Relaxed point defects in ZnP2 (P21/c)

Each is one defect in a periodic cell, named by the atoms that it adds and removes. Nearby atoms may have rearranged, and its site needn't be the most stable one. Unless it was free, the lattice is the bulk crystal's, which may come from another functional.

One Zn vacancy (P64Zn31, charge +2), relaxed in r2SCAN:
95
Lattice="1.6045 7.1817 -7.3627 1.6045 -7.1817 -7.3627 -16.1192 0 -7.3651" pbc="T T T"
Zn -12.826 -1.811 -19.183
P -12.849 1.828 -19.173
P -11.527 0.125 -18.856
P -7.022 -0.098 -18.004
P -10.716 0.499 -16.828
Zn -10.594 2.908 -16.763
Zn -8.74 -0.708 -16.351
P -8.604 -3.17 -16.309
Zn -5.051 1.749 -15.708
P -13.661 -5.419 -15.509
Zn -13.632 -1.773 -15.516
P -4.526 -1.806 -15.456
P -13.631 1.758 -15.507
Zn -13.641 5.401 -15.5
P -12.237 0.102 -15.278
P -3.426 0.051 -15.26
P -12.339 -3.714 -15.173
P -12.324 3.473 -15.176
P -7.793 3.693 -14.308
P -7.85 -3.477 -14.229
P -7.885 -0.072 -14.204
P 0.939 -0.094 -14.162
P -6.77 1.791 -14.068
Zn -6.246 -1.758 -13.881
Zn -11.412 -6.475 -13.083
P -11.555 -4.077 -13.134
Zn -11.402 0.697 -13.078
Zn -2.592 0.692 -13.092
P -11.536 3.09 -13.14
P -2.706 3.147 -13.146
Zn -9.581 -2.865 -12.689
Zn -0.695 -2.903 -12.691
Zn -9.528 4.246 -12.714
P -0.6 -0.499 -12.643
P -9.398 -0.416 -12.637
P -9.464 6.692 -12.65
Zn -5.9 1.843 -11.893
Zn -14.447 -1.809 -11.82
P -5.263 -1.84 -11.766
P -14.438 1.818 -11.826
P -5.262 5.403 -11.743
P -13.07 -3.69 -11.575
P -4.175 -3.708 -11.61
P -13.056 3.484 -11.585
P -4.224 3.488 -11.576
P -13.114 0.114 -11.48
P -4.295 0.109 -11.509
P -7.566 -5.407 -10.561
P -8.674 -3.517 -10.568
P -8.622 -0.101 -10.587
P 0.212 -0.112 -10.617
P 0.152 -3.489 -10.528
P -8.701 3.654 -10.508
P 0.142 3.695 -10.503
P 1.525 -1.816 -10.284
P -7.606 1.8 -10.275
Zn 1.525 1.816 -10.271
Zn -7.017 -1.852 -10.237
Zn -7.049 5.341 -10.236
P -3.512 0.437 -9.463
P -3.499 -6.737 -9.433
Zn -3.362 -4.291 -9.408
P -12.342 0.484 -9.429
Zn -12.206 2.889 -9.392
Zn -3.381 2.888 -9.412
P -10.187 -3.155 -8.974
P -1.375 -3.09 -8.98
Zn -10.326 -0.69 -9.015
Zn -1.52 -0.694 -9.023
P -1.389 4.081 -8.96
Zn -1.475 6.488 -9.004
P -6.097 -1.785 -8.086
Zn -6.71 1.759 -8.08
P -13.875 0.107 -7.881
P -5.014 0.082 -7.891
P -5.077 -3.692 -7.829
P -5.085 3.494 -7.822
P -0.589 -3.462 -6.936
P -0.654 -0.104 -6.856
P -0.587 3.696 -6.932
P -9.486 -0.062 -6.754
Zn 0.726 -5.388 -6.585
P 0.735 -1.758 -6.599
Zn 0.744 1.764 -6.595
P 0.708 5.416 -6.59
Zn -7.813 -1.735 -6.506
P -8.461 1.806 -6.464
P -4.295 3.148 -5.787
Zn -4.13 0.709 -5.739
Zn -2.317 -2.899 -5.339
P -2.167 -0.5 -5.283
P -5.774 0.073 -4.09
P -1.39 -0.11 -3.247
P -0.077 -1.824 -2.908
Zn -0.064 1.819 -2.918

One Zn vacancy (P64Zn31, charge -2), loosely relaxed in r2SCAN:
95
Lattice="1.6045 7.1817 -7.3627 1.6045 -7.1817 -7.3627 -16.1192 0 -7.3651" pbc="T T T"
Zn -12.851 -1.821 -19.186
P -12.85 1.835 -19.186
P -11.532 0.12 -18.855
P -7.018 -0.106 -17.974
P -10.738 0.491 -16.818
Zn -10.595 2.893 -16.759
Zn -8.72 -0.676 -16.382
P -8.6 -3.149 -16.325
Zn -5.05 1.735 -15.563
P -13.659 -5.421 -15.512
Zn -13.652 -1.787 -15.505
P -4.52 -1.783 -15.451
P -13.658 1.76 -15.501
Zn -13.649 5.393 -15.51
P -12.264 0.1 -15.26
P -12.327 -3.722 -15.173
P -3.412 0.072 -15.246
P -12.325 3.461 -15.164
P -7.805 -3.499 -14.287
P -7.809 3.69 -14.293
P -7.894 -0.075 -14.206
P 0.958 -0.094 -14.21
P -6.794 1.786 -14.009
Zn -6.228 -1.741 -13.888
Zn -11.4 -6.499 -13.082
P -11.532 -4.095 -13.137
Zn -11.404 0.683 -13.08
Zn -2.586 0.691 -13.085
P -11.532 3.086 -13.129
P -2.705 3.158 -13.137
Zn -9.514 -2.927 -12.704
Zn -0.753 -2.849 -12.714
Zn -9.511 4.249 -12.696
P -9.41 -0.453 -12.642
P -0.557 -0.459 -12.64
P -9.408 6.72 -12.648
Zn -5.779 -5.396 -11.883
Zn -5.856 1.849 -11.874
Zn -14.465 -1.83 -11.826
P -5.317 -1.795 -11.76
P -14.467 1.832 -11.824
P -5.324 5.405 -11.749
P -13.052 -3.697 -11.575
P -4.199 -3.653 -11.597
P -13.06 3.479 -11.573
P -4.231 3.528 -11.572
P -13.144 0.119 -11.495
P -4.284 0.106 -11.5
P -8.621 -0.107 -10.602
P 0.228 -0.116 -10.597
P -8.681 -3.538 -10.534
P 0.13 -3.481 -10.531
P -8.677 3.641 -10.514
P 0.129 3.695 -10.533
P -7.572 -5.4 -10.344
P 1.539 -1.838 -10.27
P -7.575 1.778 -10.295
Zn 1.525 1.827 -10.27
Zn -7.039 -1.859 -10.21
Zn -7.04 5.33 -10.211
P -3.521 -6.758 -9.472
P -12.346 0.488 -9.457
Zn -3.394 -4.298 -9.421
P -3.532 0.431 -9.447
Zn -12.2 2.892 -9.395
Zn -3.403 2.895 -9.388
P -10.201 -3.154 -8.969
P -1.386 -3.093 -8.963
Zn -10.327 -0.68 -9.017
Zn -1.519 -0.674 -9.002
P -1.382 4.084 -8.959
Zn -1.509 6.499 -9.039
P -6.104 -1.767 -8.106
Zn -6.59 1.677 -8.143
P -13.871 0.102 -7.897
P -5.1 -3.689 -7.819
P -4.934 0.031 -7.781
P -5.088 3.501 -7.781
P -0.599 -3.46 -6.922
P -0.59 3.722 -6.921
P -9.488 -0.082 -6.845
P -0.672 -0.119 -6.807
Zn 0.722 -5.39 -6.592
P 0.742 -1.766 -6.592
P -8.391 1.778 -6.64
Zn 0.701 1.757 -6.594
P 0.742 5.427 -6.59
Zn -7.809 -1.747 -6.531
P -4.304 3.177 -5.776
Zn -2.35 -2.781 -5.344
P -2.256 -0.397 -5.292
P -5.783 0.06 -4.188
P -1.38 -0.143 -3.28
P -0.061 -1.853 -2.903
Zn -0.108 1.798 -2.915

One Zn vacancy (P64Zn31, charge -1, atomic moments summing to 0.6 μB), loosely relaxed in r2SCAN:
95
Lattice="1.6045 7.1817 -7.3627 1.6045 -7.1817 -7.3627 -16.1192 0 -7.3651" pbc="T T T"
Zn -12.843 -1.817 -19.184
P -12.849 1.834 -19.185
P -11.529 0.121 -18.853
P -7.022 -0.101 -17.976
P -10.738 0.491 -16.816
Zn -10.598 2.894 -16.758
Zn -8.726 -0.68 -16.381
P -8.597 -3.153 -16.325
Zn -5.054 1.736 -15.564
P -13.66 -5.424 -15.511
Zn -13.655 -1.784 -15.504
P -4.518 -1.791 -15.451
P -13.66 1.757 -15.502
Zn -13.653 5.395 -15.51
P -12.265 0.099 -15.261
P -12.334 -3.72 -15.172
P -3.426 0.062 -15.227
P -12.332 3.461 -15.168
P -7.807 -3.505 -14.287
P -7.805 3.692 -14.292
P -7.897 -0.07 -14.206
P 0.955 -0.099 -14.199
P -6.791 1.789 -14.011
Zn -6.246 -1.742 -13.895
Zn -11.402 -6.494 -13.082
P -11.536 -4.092 -13.135
Zn -11.407 0.684 -13.081
Zn -2.576 0.692 -13.081
P -11.537 3.087 -13.131
P -2.699 3.155 -13.136
Zn -9.518 -2.927 -12.703
Zn -0.729 -2.878 -12.707
Zn -9.516 4.248 -12.701
P -9.41 -0.453 -12.643
P -0.564 -0.475 -12.64
P -9.411 6.719 -12.649
Zn -5.787 -5.356 -11.896
Zn -5.857 1.847 -11.879
Zn -14.474 -1.827 -11.826
P -5.315 -1.794 -11.768
P -14.464 1.826 -11.823
P -5.289 5.403 -11.744
P -13.058 -3.693 -11.574
P -4.182 -3.645 -11.599
P -13.064 3.479 -11.575
P -4.221 3.516 -11.564
P -13.142 0.114 -11.493
P -4.285 0.1 -11.515
P -8.627 -0.106 -10.601
P 0.225 -0.113 -10.605
P -8.676 -3.536 -10.53
P 0.137 -3.485 -10.526
P -8.676 3.642 -10.519
P 0.128 3.693 -10.522
P -7.568 -5.4 -10.344
P 1.533 -1.831 -10.272
P -7.576 1.778 -10.307
Zn 1.528 1.83 -10.271
Zn -7.042 -1.847 -10.216
Zn -7.046 5.34 -10.214
P -3.512 0.444 -9.47
P -12.346 0.487 -9.456
P -3.52 -6.745 -9.441
Zn -3.386 -4.289 -9.418
Zn -12.203 2.89 -9.397
Zn -3.395 2.902 -9.383
P -10.199 -3.154 -8.968
P -1.386 -3.093 -8.969
Zn -10.332 -0.683 -9.011
Zn -1.513 -0.679 -9.008
P -1.384 4.084 -8.954
Zn -1.508 6.494 -9.024
Zn -6.598 1.705 -8.16
P -6.082 -1.77 -8.099
P -13.871 0.1 -7.897
P -5.091 -3.697 -7.82
P -4.927 0.046 -7.843
P -5.076 3.5 -7.768
P -0.596 -3.468 -6.934
P -0.587 3.711 -6.921
P -9.485 -0.087 -6.838
P -0.689 -0.113 -6.819
Zn 0.724 -5.393 -6.589
P 0.724 -1.763 -6.593
P -8.386 1.773 -6.649
Zn 0.706 1.751 -6.591
P 0.735 5.42 -6.589
Zn -7.802 -1.745 -6.527
P -4.293 3.163 -5.77
Zn -2.334 -2.811 -5.341
P -2.268 -0.424 -5.298
P -5.8 0.08 -4.128
P -1.408 -0.132 -3.278
P -0.082 -1.837 -2.908
Zn -0.104 1.796 -2.916

One P vacancy (P63Zn32, charge +1), relaxed in r2SCAN:
95
Lattice="1.6045 7.1817 -7.3627 1.6045 -7.1817 -7.3627 -16.1192 0 -7.3651" pbc="T T T"
Zn -12.834 -1.671 -19.192
P -11.588 0.577 -18.831
P -7.011 -0.106 -17.959
P -10.713 0.497 -16.813
Zn -10.555 2.883 -16.722
Zn -8.718 -0.704 -16.388
P -8.604 -3.157 -16.322
Zn -5.056 1.737 -15.567
P -13.618 -5.411 -15.451
Zn -13.633 -1.769 -15.501
P -13.598 1.767 -15.543
Zn -13.635 5.41 -15.506
P -4.517 -1.793 -15.438
P -12.24 0.103 -15.263
P -3.411 0.065 -15.25
P -12.314 -3.701 -15.156
P -12.301 3.491 -15.173
P -7.842 -3.491 -14.274
P -7.821 3.689 -14.296
P -7.899 -0.065 -14.213
P 0.935 -0.121 -14.192
P -6.792 1.792 -14.018
Zn -6.258 -1.739 -13.889
Zn -11.328 -6.474 -13.103
P -11.534 -4.091 -13.121
Zn -11.404 0.697 -13.072
Zn -2.591 0.689 -13.083
P -11.533 3.1 -13.135
P -2.704 3.151 -13.134
Zn -9.541 -2.883 -12.669
Zn -0.704 -2.913 -12.693
Zn -9.514 4.255 -12.699
P -0.592 -0.507 -12.65
P -9.407 -0.431 -12.642
P -9.391 6.712 -12.63
Zn -5.855 -5.331 -11.883
Zn -5.857 1.855 -11.886
Zn -14.45 -2.036 -11.824
P -5.31 -1.792 -11.763
P -14.448 1.824 -11.823
P -5.313 5.385 -11.763
P -13.152 -4.213 -11.635
P -4.215 -3.654 -11.569
P -13.047 3.521 -11.577
P -4.212 3.527 -11.563
P -13.127 0.064 -11.481
P -4.279 0.105 -11.485
P 0.197 -0.158 -10.622
P -8.617 -0.094 -10.607
P -8.682 -3.52 -10.525
P 0.173 -3.488 -10.517
P -8.691 3.653 -10.523
P 0.109 3.725 -10.536
P -7.59 -5.385 -10.333
P 1.559 -1.817 -10.264
P -7.584 1.8 -10.328
Zn -7.043 -1.846 -10.213
Zn -7.045 5.325 -10.207
Zn 1.293 1.792 -10.109
P -12.341 0.489 -9.452
P -3.499 -6.735 -9.45
Zn -3.39 -4.269 -9.401
P -3.501 0.453 -9.443
Zn -12.2 2.893 -9.399
Zn -3.398 2.918 -9.383
P -10.198 -3.121 -8.976
P -1.375 -3.093 -8.983
Zn -10.318 -0.663 -9.019
Zn -1.522 -0.697 -8.997
Zn -1.511 6.481 -9.034
P -1.384 4.084 -8.935
Zn -6.666 1.741 -8.192
P -6.116 -1.788 -8.081
P -13.841 0.091 -7.879
P -5.015 0.071 -7.879
P -5.089 -3.688 -7.81
P -5.095 3.492 -7.796
P -0.622 -3.425 -6.925
P -0.562 3.715 -6.912
Zn 0.595 -5.381 -6.826
P -9.496 -0.068 -6.845
P -0.624 -0.109 -6.831
P 0.76 -1.778 -6.588
P -8.406 1.796 -6.643
Zn 0.761 1.775 -6.604
P 0.755 5.438 -6.594
Zn -7.852 -1.741 -6.531
P -4.303 3.142 -5.765
Zn -4.179 0.684 -5.712
Zn -2.352 -2.845 -5.344
P -2.152 -0.465 -5.272
P -5.883 0.099 -4.126
P -1.354 -0.132 -3.235
P -0.049 -1.86 -2.903
Zn -0.051 1.81 -2.884

One P vacancy (P63Zn32, charge -1), relaxed in r2SCAN:
95
Lattice="1.6045 7.1817 -7.3627 1.6045 -7.1817 -7.3627 -16.1192 0 -7.3651" pbc="T T T"
Zn -12.891 -1.854 -19.198
P -12.851 1.797 -19.188
P -11.534 0.086 -18.855
P -6.971 -0.035 -17.976
P -10.745 0.484 -16.817
Zn -10.599 2.895 -16.762
Zn -8.703 -0.647 -16.378
P -8.597 -3.123 -16.316
Zn -13.683 -1.807 -15.566
Zn -5.059 1.774 -15.588
P -13.679 -5.446 -15.513
P -4.416 -1.822 -15.45
P -13.672 1.738 -15.499
Zn -13.709 5.367 -15.456
P -12.273 0.074 -15.263
P -3.431 0.1 -15.272
P -12.354 -3.736 -15.178
P -12.344 3.45 -15.169
P -7.772 -3.431 -14.281
P -7.815 3.722 -14.293
P 0.879 -0.162 -14.188
P -7.852 -0.057 -14.202
P -6.781 1.821 -14.019
Zn -6.132 -1.697 -13.875
Zn -11.395 -6.499 -13.08
P -11.535 -4.089 -13.146
Zn -11.394 0.682 -13.079
Zn -2.63 0.742 -13.09
P -11.537 3.089 -13.133
P -2.719 3.188 -13.149
Zn -1.403 -2.922 -12.778
Zn -9.51 -2.893 -12.706
P -0.683 -0.515 -12.656
Zn -9.518 4.287 -12.692
P -9.369 -0.409 -12.629
P -9.364 6.775 -12.648
Zn -5.63 -5.131 -11.903
Zn -5.87 1.886 -11.878
Zn -14.436 -1.832 -11.814
P -14.466 1.821 -11.825
P -5.339 5.401 -11.757
P -5.213 -1.83 -11.731
P -13.062 -3.721 -11.582
P -3.844 -3.523 -11.595
P -13.065 3.472 -11.572
P -4.223 3.553 -11.585
P -13.133 0.113 -11.487
P -4.311 0.133 -11.478
P -0.004 -3.547 -10.592
P 0.164 -0.179 -10.633
P -8.587 -0.051 -10.577
P -8.671 -3.48 -10.536
P -8.677 3.695 -10.511
P 0.171 3.655 -10.519
P -7.518 -5.313 -10.382
P 1.447 -1.924 -10.329
Zn -7.006 -1.816 -10.255
Zn 1.522 1.752 -10.277
P -7.546 1.858 -10.266
Zn -7.032 5.372 -10.165
P -3.474 0.463 -9.464
P -3.481 -6.716 -9.432
Zn -3.442 -4.219 -9.401
P -12.358 0.477 -9.442
Zn -12.202 2.887 -9.385
Zn -3.441 2.955 -9.445
P -10.202 -3.127 -8.971
Zn -1.531 -0.757 -9.011
Zn -10.311 -0.645 -9.006
P -1.385 4.033 -9.006
Zn -1.531 6.424 -9.021
P -1.394 -3.147 -8.916
P -6.132 -1.77 -8.104
Zn -6.474 1.949 -8.105
P -13.892 0.079 -7.884
P -5.011 0.085 -7.915
P -5.097 -3.66 -7.818
P -4.785 3.614 -7.659
P -0.554 -3.504 -6.911
P -0.771 3.652 -6.913
P -0.628 -0.144 -6.845
P -9.441 0.007 -6.843
Zn 0.707 -5.474 -6.581
P 0.77 -1.791 -6.586
Zn 0.682 1.794 -6.591
P -8.324 1.875 -6.635
P 0.618 5.323 -6.571
Zn -7.844 -1.701 -6.533
Zn -4.224 0.098 -5.723
Zn -2.28 -2.953 -5.331
P -2.093 -0.55 -5.258
P -5.891 0.114 -4.102
P -1.366 -0.164 -3.216
P -0.04 -1.871 -2.89
Zn -0.113 1.827 -2.925

One P vacancy (P63Zn32, charge -3), loosely relaxed in r2SCAN:
95
Lattice="1.6045 7.1817 -7.3627 1.6045 -7.1817 -7.3627 -16.1192 0 -7.3651" pbc="T T T"
Zn -12.89 -1.84 -19.199
P -12.831 1.813 -19.18
P -11.516 0.098 -18.853
P -7.01 -0.038 -17.982
P -10.724 0.494 -16.816
Zn -10.59 2.903 -16.755
Zn -8.706 -0.653 -16.373
P -8.585 -3.122 -16.312
Zn -13.664 -1.789 -15.569
Zn -5.038 1.783 -15.571
P -13.657 -5.431 -15.511
P -4.502 -1.735 -15.495
P -13.65 1.744 -15.49
Zn -13.684 5.388 -15.471
P -12.25 0.088 -15.261
P -3.406 0.12 -15.276
P -12.33 -3.722 -15.181
P -12.326 3.458 -15.163
P -7.768 -3.443 -14.275
P -7.795 3.734 -14.281
P 0.92 -0.126 -14.178
P -7.862 -0.042 -14.199
P -6.773 1.827 -14.003
Zn -6.156 -1.69 -13.873
Zn -11.396 -6.494 -13.09
P -11.517 -4.088 -13.147
Zn -11.394 0.687 -13.081
Zn -2.539 0.715 -13.08
P -11.519 3.092 -13.13
P -2.704 3.185 -13.133
Zn -9.504 -2.9 -12.7
Zn -9.511 4.29 -12.691
P -9.377 6.774 -12.661
P -0.612 -0.524 -12.648
P -9.383 -0.418 -12.636
Zn -5.842 1.898 -11.86
Zn -5.696 -5.219 -11.85
Zn -14.428 -1.824 -11.824
P -14.456 1.826 -11.82
P -5.32 -1.742 -11.709
P -5.295 5.424 -11.745
P -13.037 -3.708 -11.579
P -13.054 3.48 -11.575
P -4.198 3.558 -11.571
P -4.104 -3.517 -11.466
P -13.121 0.123 -11.486
P -4.284 0.155 -11.471
P 0.05 -3.527 -10.585
P 0.209 -0.142 -10.642
P -8.628 -0.038 -10.582
P -8.673 -3.475 -10.521
P -8.667 3.702 -10.512
P 0.195 3.651 -10.525
P -7.555 -5.332 -10.356
P 1.488 -1.901 -10.306
P -7.566 1.842 -10.286
Zn 1.537 1.761 -10.26
Zn -7.046 -1.776 -10.2
Zn -7.04 5.408 -10.22
P -3.464 -6.707 -9.458
P -12.339 0.498 -9.443
P -3.476 0.474 -9.434
Zn -12.193 2.906 -9.394
Zn -3.369 2.961 -9.429
Zn -3.39 -4.219 -9.35
P -10.201 -3.113 -8.955
Zn -1.498 -0.735 -9.026
Zn -10.318 -0.632 -8.989
P -1.32 4.036 -8.973
Zn -1.499 6.439 -9.011
P -1.335 -3.139 -8.928
Zn -6.512 1.848 -8.15
P -6.091 -1.751 -8.09
P -13.871 0.096 -7.895
P -5.082 -3.658 -7.794
P -4.949 0.091 -7.819
P -4.961 3.622 -7.848
P -0.528 -3.508 -6.908
P -0.675 3.671 -6.91
P -0.628 -0.154 -6.83
P -9.434 -0.007 -6.837
Zn 0.731 -5.464 -6.583
P 0.789 -1.787 -6.591
Zn 0.689 1.796 -6.596
P -8.32 1.856 -6.624
P 0.686 5.363 -6.59
Zn -7.796 -1.697 -6.519
Zn -3.967 0.706 -5.673
Zn -4.17 3.06 -5.733
Zn -2.245 -2.982 -5.33
P -2.107 -0.62 -5.267
P -5.794 0.124 -4.164
P -1.351 -0.173 -3.245
P -0.019 -1.871 -2.898
Zn -0.123 1.844 -2.915

One P vacancy (P63Zn32, charge -2, atomic moments summing to 0.5 μB), relaxed in r2SCAN:
95
Lattice="1.6045 7.1817 -7.3627 1.6045 -7.1817 -7.3627 -16.1192 0 -7.3651" pbc="T T T"
Zn -12.889 -1.843 -19.2
P -12.83 1.812 -19.177
P -11.519 0.095 -18.853
P -7.008 -0.049 -17.975
P -10.725 0.493 -16.817
Zn -10.59 2.902 -16.756
Zn -8.712 -0.656 -16.373
P -8.583 -3.125 -16.314
Zn -13.663 -1.789 -15.57
Zn -5.038 1.775 -15.566
P -13.651 -5.428 -15.498
P -4.478 -1.756 -15.476
P -13.646 1.748 -15.496
Zn -13.684 5.39 -15.47
P -12.252 0.088 -15.264
P -3.396 0.111 -15.263
P -12.327 -3.718 -15.176
P -12.325 3.462 -15.169
P -7.772 -3.447 -14.276
P -7.793 3.731 -14.281
P 0.922 -0.129 -14.171
P -7.857 -0.048 -14.202
P -6.772 1.823 -14.006
Zn -6.164 -1.705 -13.873
Zn -11.397 -6.496 -13.083
P -11.517 -4.089 -13.142
Zn -11.394 0.69 -13.085
Zn -2.523 0.725 -13.075
P -11.52 3.095 -13.135
P -2.696 3.193 -13.132
Zn -9.509 -2.901 -12.701
Zn -9.516 4.29 -12.698
P -9.373 6.773 -12.657
P -0.616 -0.532 -12.649
P -9.383 -0.422 -12.644
Zn -5.838 1.888 -11.871
Zn -5.751 -5.22 -11.848
Zn -14.414 -1.814 -11.821
P -14.448 1.83 -11.814
P -5.287 5.425 -11.751
P -5.303 -1.758 -11.714
P -13.039 -3.708 -11.578
P -13.049 3.485 -11.575
P -4.194 3.556 -11.58
P -13.113 0.128 -11.483
P -4.271 0.144 -11.481
P -4.134 -3.556 -11.406
P 0.051 -3.538 -10.575
P 0.214 -0.144 -10.648
P -8.627 -0.047 -10.593
P -8.677 -3.477 -10.518
P -8.67 3.704 -10.52
P 0.202 3.668 -10.539
P -7.566 -5.337 -10.343
P 1.484 -1.907 -10.31
P -7.574 1.841 -10.313
Zn 1.537 1.767 -10.265
Zn -7.045 -1.781 -10.2
Zn -7.032 5.4 -10.21
P -3.457 0.464 -9.452
Zn -3.318 2.945 -9.469
P -3.453 -6.708 -9.435
P -12.338 0.501 -9.438
Zn -12.194 2.907 -9.394
Zn -3.356 -4.222 -9.301
P -10.2 -3.114 -8.953
Zn -1.473 -0.731 -9.027
Zn -10.32 -0.634 -8.993
P -1.306 4.043 -8.981
Zn -1.479 6.442 -9
P -1.32 -3.129 -8.915
Zn -6.556 1.84 -8.188
P -6.083 -1.75 -8.083
P -13.869 0.094 -7.889
P -4.968 0.11 -7.871
P -4.953 3.577 -7.917
P -5.078 -3.66 -7.786
P -0.532 -3.492 -6.889
P -0.671 3.659 -6.92
P -0.612 -0.133 -6.837
P -9.436 -0.012 -6.837
Zn 0.729 -5.458 -6.574
P 0.79 -1.776 -6.585
Zn 0.717 1.803 -6.59
P -8.322 1.852 -6.632
P 0.679 5.355 -6.589
Zn -7.802 -1.697 -6.523
Zn -4.277 3.165 -5.754
Zn -4.071 0.581 -5.687
Zn -2.254 -2.943 -5.328
P -2.096 -0.555 -5.261
P -5.84 0.145 -4.119
P -1.34 -0.148 -3.227
P -0.015 -1.855 -2.903
Zn -0.095 1.855 -2.898

One interstitial Zn atom (P64Zn33, charge +2), relaxed in r2SCAN:
97
Lattice="1.6045 7.1817 -7.3627 1.6045 -7.1817 -7.3627 -16.1192 0 -7.3651" pbc="T T T"
Zn -12.823 -1.807 -19.194
P -12.843 1.829 -19.189
P -11.52 0.124 -18.852
P -7.034 -0.096 -17.967
P -10.748 0.504 -16.815
Zn -10.617 2.899 -16.763
Zn -8.762 -0.675 -16.395
P -8.636 -3.139 -16.331
Zn -5.069 1.728 -15.587
P -13.656 -5.428 -15.506
Zn -13.634 -1.779 -15.504
P -4.542 -1.805 -15.452
P -13.655 1.748 -15.508
Zn -13.634 5.41 -15.502
P -12.257 0.1 -15.252
P -12.34 -3.715 -15.174
P -3.437 0.048 -15.246
P -12.343 3.466 -15.176
P -7.872 -3.482 -14.289
P -7.864 3.7 -14.29
P 0.949 -0.104 -14.206
P -7.905 -0.045 -14.234
Zn -6.314 -1.748 -13.961
P -6.803 1.819 -14.026
Zn -11.407 -6.471 -13.076
P -11.55 -4.079 -13.139
Zn -11.405 0.707 -13.081
Zn -2.576 0.678 -13.091
P -11.552 3.099 -13.142
P -2.679 3.151 -13.136
Zn -9.573 -2.882 -12.697
Zn -0.689 -2.881 -12.726
P -0.58 -0.496 -12.654
P -9.408 -0.42 -12.657
Zn -9.573 4.293 -12.7
P -9.417 6.757 -12.644
Zn -5.916 1.898 -11.891
Zn -5.885 -5.337 -11.843
Zn -14.429 -1.809 -11.81
P -5.403 -1.775 -11.825
P -14.448 1.826 -11.824
P -5.342 5.379 -11.778
P -13.063 -3.691 -11.576
P -4.357 0.117 -11.554
P -13.066 3.49 -11.58
P -4.228 3.526 -11.596
P -4.201 -3.59 -11.546
P -13.12 0.123 -11.488
P 0.184 -3.492 -10.561
P -8.652 -0.079 -10.612
P 0.243 -0.117 -10.635
P -8.734 -3.51 -10.528
P -8.727 3.678 -10.532
P 0.175 3.688 -10.522
P -7.631 -5.366 -10.329
P 1.555 -1.83 -10.278
P -7.625 1.821 -10.333
Zn 1.563 1.821 -10.272
Zn -7.11 -1.837 -10.235
Zn -7.077 5.33 -10.223
P -3.511 -6.89 -9.454
Zn -3.498 -2.149 -9.474
P -3.595 0.289 -9.476
P -12.353 0.508 -9.448
Zn -12.225 2.901 -9.405
Zn -3.389 3.125 -9.392
Zn -3.212 -4.6 -9.344
P -10.241 -3.127 -8.962
Zn -10.361 -0.663 -9.019
Zn -1.368 -0.625 -8.988
Zn -1.453 6.452 -9.011
P -1.292 -3.191 -8.941
P -1.323 4.068 -8.948
Zn -6.724 1.772 -8.202
P -6.202 -1.778 -8.082
P -13.861 0.105 -7.885
P -5.102 0.08 -7.86
P -5.053 -3.638 -7.83
P -5.117 3.483 -7.783
P -0.558 -3.472 -6.872
P -0.557 3.708 -6.909
P -0.651 -0.1 -6.807
P -9.508 -0.043 -6.84
Zn 0.754 -5.427 -6.582
P 0.751 -1.754 -6.579
P -8.414 1.824 -6.625
Zn 0.758 1.777 -6.583
P 0.747 5.43 -6.588
Zn -7.924 -1.743 -6.517
P -4.284 3.15 -5.757
Zn -4.182 0.675 -5.698
Zn -2.304 -2.892 -5.307
P -2.188 -0.504 -5.271
P -5.91 0.088 -4.139
P -1.379 -0.122 -3.244
P -0.051 -1.826 -2.907
Zn -0.045 1.803 -2.907
